Relaxed surfaces of AlLi3Sb2 (I-42d)

Miller indices refer to the conventional cell with roughly a = 6.4 Å, c = 12.8 Å. A slab's termination, or an adsorbate's site, needn't be the most stable one. Unless it was free, the lattice is the bulk crystal's, which may come from another functional.

A (112) slab (6 Al, 18 Li and 12 Sb atoms), relaxed in r2SCAN with the first 12 atoms held:
36
Lattice="7.8404 0 0 0 9.2151 0 0 0 23.6483" pbc="T T F"
Li 4.925 4.608 10.868
Li 1.004 6.911 10.868
Li 5.058 0 10.965
Li 1.138 2.304 10.965
Sb 6.328 2.395 11.774
Sb 2.408 9.124 11.774
Sb 2.301 4.699 11.922
Sb 6.221 6.82 11.922
Li 7.558 0 12.78
Li 3.637 2.304 12.78
Al 7.558 4.608 12.78
Al 3.637 6.911 12.78
Li 3.655 2.361 7.236
Li 7.575 9.158 7.236
Li 7.703 4.671 7.342
Li 3.783 6.848 7.342
Sb 5.076 4.524 8.051
Sb 1.156 6.995 8.051
Sb 4.934 0.091 8.201
Sb 1.014 2.213 8.201
Al 6.252 2.354 8.964
Li 2.42 4.641 8.99
Li 6.34 6.878 8.99
Al 2.332 9.164 8.964
Li 6.145 2.36 14.483
Li 2.225 9.159 14.483
Li 2.348 4.641 14.615
Li 6.268 6.878 14.615
Sb 7.565 4.528 15.618
Sb 3.644 6.991 15.618
Sb 7.428 0.002 15.961
Al 4.811 0.055 16.026
Al 0.891 2.249 16.026
Sb 3.508 2.302 15.961
Li 4.94 4.648 16.454
Li 1.02 6.871 16.454

A (110) slab (6 Al, 18 Li and 12 Sb atoms), relaxed in r2SCAN:
36
Lattice="7.8404 0 0 -2.4249 7.4559 0 0 0 25.9815" pbc="T T F"
Sb -1.14 6.45 7.01
Li 1.352 1.756 7.099
Li 4.061 5.693 7.131
Sb 4.006 2.899 7.28
Li 3.722 0.104 7.581
Al 6.342 4.06 7.775
Sb 0.159 2.775 9.395
Al 2.746 3.704 9.526
Li 0.148 5.637 9.493
Li -2.343 7.345 9.472
Li 5.326 1.789 9.552
Sb 2.796 6.422 9.627
Li 1.302 1.87 11.84
Sb 3.941 2.704 11.774
Li 6.639 3.691 11.826
Li 4.181 5.522 11.846
Al 1.543 7.434 11.843
Sb -1.035 6.564 11.929
Li 5.222 1.87 14.142
Li 0.261 5.522 14.136
Sb 2.885 6.564 14.052
Al -2.377 7.434 14.139
Sb 0.021 2.704 14.208
Li 2.718 3.691 14.156
Li 1.405 1.789 16.43
Sb -1.124 6.422 16.354
Al -1.175 3.704 16.455
Li 4.069 5.637 16.489
Li 1.577 7.345 16.51
Sb 4.079 2.775 16.586
Al 2.421 4.06 18.206
Li 7.642 0.104 18.4
Sb 0.086 2.899 18.702
Li 5.272 1.756 18.883
Li 0.141 5.693 18.851
Sb 2.78 6.45 18.972

A (111) slab (10 Al, 30 Li and 20 Sb atoms), relaxed in r2SCAN with the first 20 atoms held:
60
Lattice="9.2151 0 0 -4.6076 13.498 0 0 0 25.1351" pbc="T T F"
Sb 6.82 4.503 10.872
Sb 2.395 4.441 11.043
Li 0 5.963 11.499
Al 4.608 5.963 11.499
Li -2.304 12.634 11.471
Li 2.304 12.789 11.527
Sb 0.091 0.735 11.954
Sb 4.516 0.673 12.126
Al 2.304 2.195 12.582
Li 6.911 2.195 12.582
Li 0 8.867 12.554
Li 4.608 9.021 12.61
Sb 2.212 10.466 13.037
Sb -2.212 10.403 13.209
Li 6.911 5.099 13.636
Li 2.304 5.254 13.692
Al 0 11.925 13.664
Li 4.608 11.925 13.664
Sb 4.699 6.698 14.12
Sb -0.091 6.636 14.291
Li 6.812 0.556 7.067
Li 2.376 0.695 7.203
Sb 4.657 2.288 7.496
Sb -0.115 2.104 7.747
Li 4.668 10.436 8.299
Li 2.31 3.393 8.414
Li -0.057 10.565 8.422
Al 6.799 3.058 8.591
Sb -2.377 11.98 8.721
Sb 2.402 11.9 8.884
Al -4.545 13.378 9.31
Li -0.021 13.482 9.282
Li 2.262 6.767 9.401
Li -2.245 6.895 9.393
Sb 0.08 8.226 9.833
Sb 4.526 8.164 9.976
Li 4.543 2.885 10.293
Li 0.016 3.007 10.403
Li -2.259 9.738 10.404
Al 2.238 9.669 10.399
Li 0.081 1.256 14.639
Li 4.58 1.421 14.713
Al -2.344 8.203 14.777
Li 2.353 8.201 14.798
Sb 2.227 2.938 15.27
Al -0.038 4.222 15.297
Li 4.592 4.33 15.496
Sb 6.949 2.91 15.649
Li 2.222 10.935 15.791
Li -2.257 11.138 15.829
Al 7.001 0.388 16.383
Sb 0.082 12.689 16.359
Sb 4.644 12.661 16.705
Li 2.354 0.67 16.83
Li 4.541 7.282 16.919
Li 0.052 7.486 16.944
Sb -2.399 8.82 17.424
Al 4.492 10.105 17.393
Sb 2.361 8.765 17.659
Li 0.061 10.329 17.852

A (102) slab (10 Al, 30 Li and 20 Sb atoms), relaxed in r2SCAN:
60
Lattice="6.5161 0 0 0 18.188 0 0 0 23.5508" pbc="T T F"
Sb 1.712 4.736 6.986
Sb 1.507 0.049 7.102
Sb 1.813 9.131 7.054
Li 6.449 11.259 7.133
Li 0.081 15.983 7.142
Li 0.184 2.413 7.224
Li 6.443 6.813 7.157
Sb 1.548 13.527 7.275
Li 3.079 2.29 7.367
Li 3.024 15.952 7.417
Al 2.832 6.83 7.849
Al 2.862 11.364 7.892
Li 3.215 0.015 9.331
Al 0.14 0.007 9.36
Li 3.316 4.456 9.381
Li 0.165 4.551 9.436
Sb 5.022 15.928 9.415
Sb 4.983 2.179 9.493
Li 0.1 9.052 9.489
Sb 4.942 11.42 9.476
Al 0 13.677 9.499
Sb 4.852 6.828 9.558
Li 3.276 13.735 9.578
Li 3.324 9.1 9.669
Sb 1.662 0.071 11.676
Al 3.34 2.224 11.674
Li 0.06 2.309 11.739
Li 3.252 15.899 11.701
Li 0.037 15.965 11.723
Sb 1.853 4.486 11.775
Li 0.06 6.663 11.812
Li 0.037 11.195 11.828
Li 3.252 11.262 11.85
Sb 1.484 13.58 11.775
Al 3.34 6.749 11.877
Sb 1.662 8.901 11.875
Li 3.324 18.06 13.881
Sb 4.852 2.144 13.993
Li 3.276 13.425 13.973
Li 0.165 4.421 14.115
Sb 4.983 6.793 14.057
Sb 5.022 11.233 14.135
Al 0 13.483 14.052
Sb 4.942 15.74 14.075
Li 0.1 18.108 14.062
Li 3.316 4.516 14.17
Al 0.14 8.965 14.191
Li 3.215 8.957 14.22
Al 2.832 2.142 15.702
Al 2.862 15.796 15.659
Li 3.024 11.208 16.134
Li 3.079 6.682 16.184
Li 0.184 6.559 16.326
Sb 1.548 13.633 16.276
Li 6.443 2.159 16.394
Sb 1.507 8.923 16.449
Li 0.081 11.178 16.409
Li 6.449 15.901 16.418
Sb 1.813 18.029 16.496
Sb 1.712 4.236 16.565
